Relaxed structures: Cmcm CaAg(001) on Fm-3m NaF(100)

6 cells of CaAg(001) on 13 of NaF(100), with [100] along [015]; the film is strained by +2.8% and −2.9% in the plane and +0.2% along its normal. The learned potential PET-MAD placed the film on the substrate, for up to three pairs of terminations. DFT then relaxed up to 6 Å on each side of the interface, with the rest of the substrate held and the rest of the film rigid, and the same atoms of each slab alone.

The interface (30 Ag, 30 Ca, 104 F and 104 Na atoms), relaxed in r2SCAN+rVV10:
268
Lattice="-9.6432 -6.4288 0 6.4288 -9.6432 0 0 0 43.2" pbc="T T F"
F -3.212 -12.859 7.523
F 0.002 -12.859 7.523
F -6.427 -9.645 7.523
F -3.212 -9.645 7.523
F 0.002 -9.645 7.523
F 3.217 -9.645 7.523
F -6.427 -6.431 7.523
F -3.212 -6.431 7.523
F 0.002 -6.431 7.523
F 3.217 -6.431 7.523
F -3.212 -3.216 7.523
F 0.002 -3.216 7.523
F 0.002 -0.002 7.523
Na -1.607 -14.467 7.559
Na -4.821 -11.253 7.559
Na -1.607 -11.253 7.559
Na 1.608 -11.253 7.559
Na -8.035 -8.039 7.559
Na -4.821 -8.039 7.559
Na -1.607 -8.039 7.559
Na 1.608 -8.039 7.559
Na 4.822 -8.039 7.559
Na -4.821 -4.824 7.559
Na -1.607 -4.824 7.559
Na 1.608 -4.824 7.559
Na -1.607 -1.61 7.559
F -1.6 -14.461 9.839
Na -3.209 -12.855 9.833
Na 0.006 -12.855 9.833
F -4.814 -11.247 9.839
F -1.6 -11.247 9.839
F 1.615 -11.247 9.839
Na -6.423 -9.64 9.833
Na -3.209 -9.64 9.833
Na 0.006 -9.64 9.833
Na 3.22 -9.64 9.833
F -8.028 -8.032 9.839
F -4.814 -8.032 9.839
F -1.6 -8.032 9.839
F 1.615 -8.032 9.839
F 4.829 -8.032 9.839
Na -9.637 -6.426 9.833
Na -6.423 -6.426 9.833
Na -3.209 -6.426 9.833
Na 0.006 -6.426 9.833
Na 3.22 -6.426 9.833
F -4.814 -4.818 9.839
F -1.6 -4.818 9.839
F 1.615 -4.818 9.839
Na -3.209 -3.211 9.833
Na 0.006 -3.212 9.833
F -1.6 -1.603 9.839
Na -1.607 -14.465 12.128
F -3.214 -12.857 12.128
F 0 -12.857 12.128
Na -4.822 -11.25 12.128
Na -1.607 -11.25 12.128
Na 1.607 -11.25 12.128
F -6.429 -9.643 12.128
F -3.214 -9.643 12.128
F 0 -9.643 12.128
F 3.214 -9.643 12.128
Na -8.036 -8.036 12.128
Na -4.822 -8.036 12.128
Na -1.607 -8.036 12.128
Na 1.607 -8.036 12.128
Na 4.822 -8.036 12.128
F -6.429 -6.429 12.128
F -3.214 -6.429 12.128
F 0 -6.429 12.128
F 3.214 -6.429 12.128
Na -4.822 -4.822 12.128
Na -1.607 -4.822 12.128
Na 1.607 -4.822 12.128
F -3.214 -3.214 12.128
F 0 -3.214 12.128
Na -1.607 -1.607 12.128
F 0 0 12.128
F -1.607 -14.465 14.4
Na -3.214 -12.857 14.4
Na 0 -12.857 14.4
F -4.822 -11.25 14.4
F -1.607 -11.25 14.4
F 1.607 -11.25 14.4
Na -6.429 -9.643 14.4
Na -3.214 -9.643 14.4
Na 0 -9.643 14.4
Na 3.214 -9.643 14.4
F -8.036 -8.036 14.4
F -4.822 -8.036 14.4
F -1.607 -8.036 14.4
F 1.607 -8.036 14.4
F 4.822 -8.036 14.4
Na -6.429 -6.429 14.4
Na -3.214 -6.429 14.4
Na 0 -6.429 14.4
Na 3.214 -6.429 14.4
F -4.822 -4.822 14.4
F -1.607 -4.822 14.4
F 1.607 -4.822 14.4
Na -3.214 -3.214 14.4
Na 0 -3.214 14.4
F -1.607 -1.607 14.4
Na 0 0 14.4
Na -1.607 -14.465 16.673
F -3.214 -12.857 16.673
F 0 -12.857 16.673
Na -4.822 -11.25 16.673
Na -1.607 -11.25 16.673
Na 1.607 -11.25 16.673
F -6.429 -9.643 16.673
F -3.214 -9.643 16.673
F 0 -9.643 16.673
F 3.214 -9.643 16.673
Na -8.036 -8.036 16.673
Na -4.822 -8.036 16.673
Na -1.607 -8.036 16.673
Na 1.607 -8.036 16.673
Na 4.822 -8.036 16.673
F -6.429 -6.429 16.673
F -3.214 -6.429 16.673
F 0 -6.429 16.673
F 3.214 -6.429 16.673
Na -4.822 -4.822 16.673
Na -1.607 -4.822 16.673
Na 1.607 -4.822 16.673
F -3.214 -3.214 16.673
F 0 -3.214 16.673
Na -1.607 -1.607 16.673
F 0 0 16.673
F -4.82 -11.249 18.949
F -4.824 -4.818 18.949
F -1.603 -1.611 18.945
Na -3.215 -16.061 18.96
F -1.595 -14.457 18.961
Na -3.204 -12.85 18.964
Na 0.006 -12.843 18.98
F -1.599 -11.245 18.98
F 1.621 -11.246 18.98
Na -6.439 -9.652 18.962
Na 0.009 -9.65 18.982
Na -3.209 -9.645 18.969
Na 3.221 -9.632 18.955
F -8.047 -8.041 18.954
F -4.826 -8.047 18.954
F -1.595 -8.041 18.968
F 1.6 -8.027 18.961
F 4.824 -8.02 18.962
Na -6.429 -6.434 18.959
Na -3.217 -6.439 18.958
Na -0.008 -6.422 18.985
Na 3.213 -6.421 18.976
F -1.617 -4.827 18.98
F 1.601 -4.828 18.987
Na -3.213 -3.216 18.971
Na -0.004 -3.229 18.98
Na -1.585 -14.465 21.241
Na -4.812 -11.24 21.219
F 3.236 -9.607 21.225
F 6.408 -9.613 21.241
Na -4.838 -8.071 21.224
Na -8.052 -8.026 21.219
Na 1.603 -8.005 21.226
Na 4.839 -7.999 21.247
F -3.234 -6.465 21.234
F -6.402 -6.45 21.243
Na -4.825 -4.819 21.207
Na -1.604 -1.612 21.198
F -3.195 -12.84 21.258
F 0.027 -12.795 21.308
Na -1.607 -11.229 21.297
Na 1.662 -11.234 21.289
F -6.445 -9.655 21.253
F 0.026 -9.684 21.317
F -3.218 -9.644 21.267
Na -1.6 -8.062 21.254
F -0.024 -6.397 21.329
F 3.227 -6.41 21.297
Na -1.644 -4.846 21.29
Na 1.595 -4.836 21.317
F -0.023 -3.268 21.308
F -3.212 -3.225 21.289
F -1.677 -1.571 23.346
F -1.648 -14.398 23.423
F -4.804 -11.228 23.386
F -7.971 -8.053 23.383
F -1.71 -8.099 23.428
F 1.704 -8.005 23.376
F -4.764 -4.87 23.371
Na -6.43 -9.672 23.547
Na 3.327 -9.53 23.49
Na -3.348 -6.565 23.482
Na 0.113 -12.983 23.63
Na -3.191 -12.793 23.558
Na -9.568 -6.492 23.631
Na -0.067 -3.029 23.643
Na 0.029 -9.532 23.672
Na -6.528 -6.33 23.668
Na -0.002 -6.597 23.797
Na 3.226 -6.36 23.825
Na -3.204 -3.248 23.835
Na -3.201 -9.679 23.995
F 1.466 -4.684 24.032
F -1.44 -11.368 24.069
F 1.735 -11.06 24.096
F 4.958 -8.005 24.06
F -4.976 -8.029 24.153
F -1.774 -5.134 24.179
Ca 2.177 -10.529 26.339
Ca 1.274 -4.334 26.349
Ca -1.239 -11.78 26.374
Ca -5.509 -8.092 26.424
Ca 5.25 -7.979 26.382
Ca -2.231 -5.704 26.41
Ag -4.309 -11.134 26.534
Ag -8.817 -7.545 26.534
Ag 2.101 -7.342 26.547
Ag -5.369 -4.756 26.505
Ag -1.575 -2.623 26.525
Ag -0.455 -8.602 26.587
Ag -3.008 -12.577 28.702
Ca -2.719 -9.341 28.724
Ag -7.66 -8.815 28.749
Ag -4.375 -6.484 28.696
Ca -7.443 -5.57 28.661
Ag 0.308 -10.349 28.757
Ag 3.399 -8.382 28.773
Ag -1.039 -4.309 28.761
Ca -5.94 -11.613 28.875
Ca -4.158 -3.413 28.854
Ca 0.46 -7.147 28.976
Ca -1.021 -1.193 28.957
Ca -4.033 -14.232 31.132
Ca -0.819 -12.089 31.132
Ag -3.818 -11.092 31.132
Ca 2.396 -9.946 31.132
Ag -0.604 -8.949 31.132
Ca -5.64 -8.339 31.132
Ag -8.64 -7.342 31.132
Ag 2.611 -6.806 31.132
Ca -2.426 -6.196 31.132
Ag -5.425 -5.199 31.132
Ca 0.788 -4.053 31.132
Ag -2.211 -3.056 31.132
Ca -5.877 -11.478 33.443
Ca -2.663 -9.335 33.443
Ca 0.552 -7.192 33.443
Ca -7.484 -5.585 33.443
Ca -4.27 -3.442 33.443
Ca -1.056 -1.3 33.443
Ag -2.861 -12.514 33.453
Ag 0.353 -10.371 33.453
Ag -7.683 -8.764 33.453
Ag 3.567 -8.229 33.453
Ag -4.469 -6.621 33.453
Ag -1.254 -4.478 33.453
Ca -4.064 -14.2 35.707
Ca -0.85 -12.057 35.707
Ag -3.868 -11.011 35.692
Ca 2.365 -9.915 35.707
Ag -0.653 -8.868 35.692
Ca -5.671 -8.307 35.707
Ag -8.689 -7.261 35.692
Ag 2.561 -6.725 35.692
Ca -2.457 -6.164 35.707
Ag -5.475 -5.118 35.692
Ca 0.758 -4.021 35.707
Ag -2.26 -2.975 35.692

The strained slab of Cmcm CaAg(001) alone (30 Ag and 30 Ca atoms), relaxed in r2SCAN+rVV10:
60
Lattice="-9.6432 -6.4288 0 6.4288 -9.6432 0 0 0 22.4" pbc="T T F"
Ca -4.048 -14.194 6.623
Ca -0.834 -12.052 6.623
Ag -3.852 -11.005 6.639
Ca 2.381 -9.909 6.623
Ag -0.637 -8.862 6.639
Ca -5.655 -8.301 6.623
Ag -8.673 -7.255 6.639
Ag 2.577 -6.719 6.639
Ca -2.441 -6.159 6.623
Ag -5.459 -5.112 6.639
Ca 0.773 -4.016 6.623
Ag -2.245 -2.969 6.639
Ag -2.845 -12.509 8.878
Ca -5.861 -11.473 8.888
Ag 0.37 -10.367 8.878
Ca -2.647 -9.33 8.888
Ag -7.666 -8.759 8.878
Ag 3.584 -8.224 8.878
Ca 0.568 -7.187 8.888
Ag -4.452 -6.617 8.878
Ca -7.468 -5.58 8.888
Ag -1.237 -4.473 8.878
Ca -4.254 -3.437 8.888
Ca -1.039 -1.294 8.888
Ca -4.017 -14.227 11.201
Ca -0.803 -12.084 11.201
Ag -3.802 -11.087 11.201
Ca 2.412 -9.941 11.201
Ag -0.588 -8.944 11.201
Ca -5.624 -8.334 11.201
Ag -8.624 -7.337 11.201
Ag 2.627 -6.801 11.201
Ca -2.41 -6.191 11.201
Ag -5.409 -5.194 11.201
Ca 0.804 -4.048 11.201
Ag -2.195 -3.051 11.201
Ag -2.845 -12.509 13.522
Ca -5.861 -11.473 13.512
Ag 0.369 -10.367 13.522
Ca -2.647 -9.331 13.512
Ag -7.667 -8.759 13.522
Ag 3.583 -8.224 13.522
Ca 0.568 -7.188 13.512
Ag -4.453 -6.616 13.522
Ca -7.468 -5.58 13.512
Ag -1.238 -4.474 13.522
Ca -4.254 -3.438 13.512
Ca -1.04 -1.295 13.512
Ca -4.048 -14.195 15.777
Ca -0.834 -12.053 15.777
Ag -3.852 -11.006 15.762
Ca 2.381 -9.91 15.777
Ag -0.637 -8.863 15.762
Ca -5.655 -8.302 15.777
Ag -8.673 -7.256 15.762
Ag 2.577 -6.72 15.762
Ca -2.441 -6.159 15.777
Ag -5.459 -5.113 15.762
Ca 0.774 -4.016 15.777
Ag -2.244 -2.97 15.762
